Relaxed point defects in Sr8Al7 (P213)

Each is one defect in a periodic cell, named by the atoms that it adds and removes. Nearby atoms may have rearranged, and its site needn't be the most stable one. Unless it was free, the lattice is the bulk crystal's, which may come from another functional.

One interstitial Zn atom (Al56Sr64Zn, net moment 21.5 μB), relaxed in r2SCAN with the lattice free:
121
Lattice="-12.7815 -12.7815 -0.0497 0 12.7318 -12.7318 12.7318 -12.7318 0" pbc="T T T"
Al -2.12 -7.271 -12.745
Al 4.143 -5.627 -12.676
Al -8.63 0.817 -12.662
Al 4.202 0.789 -12.736
Al -2.159 5.541 -12.746
Al 4.175 7.115 -12.662
Sr -2.902 -4.037 -12.178
Sr 0.629 -12.104 -12.108
Sr -3.14 2.414 -12.094
Sr 9.597 2.418 -12.062
Sr -2.918 8.732 -12.149
Al -6.445 -4.207 -12.034
Al 6.295 -4.162 -12.003
Al 0.076 -8.632 -11.919
Sr -5.601 -0.844 -11.948
Sr 7.141 -0.826 -11.926
Sr 0.805 0.803 -11.933
Al 0.002 4.201 -11.947
Al -0.782 -6.427 -10.619
Al -7.135 -6.348 -10.563
Al -0.796 6.361 -10.603
Al 5.622 -6.293 -10.521
Al -8.681 -4.097 -10.473
Al 4.063 -4.054 -10.442
Zn 2.426 -10.307 -10.312
Sr 0.643 -3.142 -10.322
Sr -6.976 2.91 -10.341
Sr 5.779 2.904 -10.333
Sr 0.676 9.595 -10.318
Sr 2.397 -6.978 -9.826
Sr 2.404 5.777 -9.832
Sr -3.938 -7.062 -9.645
Sr 8.811 -7.026 -9.625
Sr -8.819 -0.661 -9.504
Sr 3.914 -0.645 -9.486
Sr -2.432 -13.374 -9.315
Sr -2.4 -0.62 -9.299
Sr -0.66 -9.5 -8.825
Sr -5.782 -3.497 -8.792
Sr 6.964 -3.46 -8.757
Sr -0.643 3.25 -8.823
Al -4.095 -10.469 -8.687
Al -4.052 2.294 -8.675
Al 0.818 -12.658 -8.636
Al -5.625 0.06 -8.595
Al 7.117 0.074 -8.563
Al 0.791 0 -8.535
Al -0.007 -14.854 -7.275
Sr -7.204 -7.205 -7.21
Sr 5.576 -7.158 -7.162
Sr -0.838 -5.559 -7.218
Sr 11.916 -5.511 -7.216
Al -0.009 -2.161 -7.195
Al -6.347 -10.558 -7.141
Al 6.44 -10.516 -7.116
Sr -9.639 -3.94 -7.066
Sr 2.912 -10.337 -6.982
Sr 3.113 -3.922 -7.03
Sr 2.906 2.403 -6.959
Al -4.206 -12.029 -6.451
Al 2.119 -13.516 -6.431
Al -10.557 -7.137 -6.353
Al -4.24 -5.594 -6.401
Al 8.525 -5.549 -6.37
Al 2.135 -0.798 -6.375
Al -4.16 0.733 -6.443
Al 2.217 -7.112 -6.298
Sr -3.3 -15.2 -5.762
Sr -3.495 -8.788 -5.788
Sr 9.274 -8.752 -5.774
Sr -3.271 -2.463 -5.747
Sr 5.52 -13.572 -5.563
Sr -0.842 -11.944 -5.607
Al 0.062 -8.591 -5.631
Al -6.395 -4.241 -5.598
Al 6.368 -4.208 -5.553
Sr -0.825 0.81 -5.596
Al 0.076 4.173 -5.621
Sr 5.522 -0.817 -5.515
Al 0.704 -19.179 -4.212
Al -5.592 -6.397 -4.246
Al 0.735 -6.439 -4.166
Al 7.184 -6.366 -4.213
Al -10.467 -8.683 -4.101
Al 2.296 -8.671 -4.058
Sr 0.559 -15.635 -4.041
Sr 0.589 -2.919 -4.004
Sr -7.06 -9.641 -3.944
Sr 5.708 -9.62 -3.926
Sr -8.786 -5.784 -3.501
Sr 3.981 -5.77 -3.464
Sr -2.466 -18.489 -3.306
Sr -2.461 -5.743 -3.277
Sr 2.416 -12.09 -3.146
Sr 2.42 0.674 -3.141
Sr -4.035 -12.174 -2.908
Sr 8.734 -12.145 -2.924
Sr -5.756 -16.033 -2.472
Sr 6.99 -16.004 -2.467
Sr -0.64 -22.043 -2.438
Sr -0.618 -9.294 -2.407
Al -2.337 -15.07 -2.343
Al -2.343 -2.345 -2.35
Al -0.782 -0.12 -2.278
Al -0.78 -12.826 -2.249
Al 5.543 -12.742 -2.165
Al -7.269 -12.741 -2.126
Sr 0.79 -18.334 -0.848
Al -0.092 -14.977 -0.786
Al -6.425 -10.615 -0.788
Al 6.363 -10.599 -0.802
Sr -5.557 -7.214 -0.844
Sr 7.223 -7.212 -0.822
Sr 0.812 -5.592 -0.831
Al -0.118 -2.274 -0.788
Sr 3.233 -21.553 -0.666
Sr -9.309 -15.165 -0.646
Sr 3.439 -15.134 -0.624
Sr 3.252 -8.819 -0.649
Al -2.243 -13.514 -0.098
Al 10.46 -13.516 -0.125
